Relaxed structures: NbSF2

One point defect at a time was put into NbSF2: S vacancy; Nb vacancy; S interstitial. The perfect cell has 32 atoms. Its lattice was held, and the atoms relaxed.

NbSF2 (P4/mmm), relaxed in PBE (GPAW):
{"group": "P4/mmm", "cell": {"a": 4.091, "c": 4.713}, "sites": [["F", "2e", 0, 0.5, 0.5], ["Nb", "1d", 0.5, 0.5, 0.5], ["S", "1c", 0.5, 0.5, 0]]}

A neutral S vacancy in NbSF2 (P4/mmm), 32-atom cell, relaxed in PBE (GPAW):
{"group": "I4/mmm", "cell": {"a": 11.571, "c": 9.425}, "sites": [["F", "16k", 0.1251, 0.3749, 0.25], ["F", "16m", 0.1236, 0.1236, 0.2401], ["Nb", "4d", 0, 0.5, 0.25], ["Nb", "4e", 0, 0, 0.2687], ["Nb", "8f", 0.25, 0.25, 0.25], ["S", "2b", 0, 0, 0.5], ["S", "4c", 0, 0.5, 0], ["S", "8h", 0.2432, 0.2432, 0.5]]}

A neutral Nb vacancy in NbSF2 (P4/mmm), 32-atom cell, relaxed in PBE (GPAW):
31
Lattice="0 0 9.4253 8.1819 0 4.7127 0 8.1819 4.7127" pbc="T T T"
S 1.593 0.23 6.118
F 1.982 4.241 6.631
F 4.037 2.289 6.824
Nb 1.891 6.339 6.852
F 6.271 0.141 7.03
Nb 6.199 2.183 6.983
F 6.035 4.258 7.009
F 3.975 6.266 6.987
Nb 1.998 2.196 7.146
F 7.976 2.29 7.405
F 1.939 8.066 7.483
S 2.051 1.819 9.243
S 5.964 6.297 9.349
S 5.713 2.206 9.422
S 2.087 5.541 9.354
Nb 2.229 6.054 11.538
F 8.129 2.511 11.635
F 4.005 7.312 11.617
F 6.187 0.181 11.72
Nb 6.046 2.253 11.686
F 6.308 4.284 11.716
F 8.068 6.245 11.708
Nb 5.779 6.275 11.747
F 4.035 5.068 11.788
F 4.261 2.241 12.119
F 1.586 4.451 12.215
S 6.449 2.204 14.147
S 5.902 6.314 14.058
S 2.004 6.739 14.084
F 8.042 6.236 16.374
Nb 6.088 6.3 16.46

A neutral S interstitial in NbSF2 (P4/mmm), 32-atom cell, relaxed in PBE (GPAW):
{"group": "I4/mmm", "cell": {"a": 11.571, "c": 9.425}, "sites": [["F", "8h", 0.1295, 0.1295, 0], ["F", "8h", 0.1671, 0.1671, 0.5], ["F", "16l", 0.1169, 0.3788, 0.5], ["Nb", "8i", 0, 0.2559, 0], ["Nb", "8j", 0, 0.2318, 0.5], ["S", "2b", 0, 0, 0.5], ["S", "16n", 0, 0.2436, 0.2495]]}
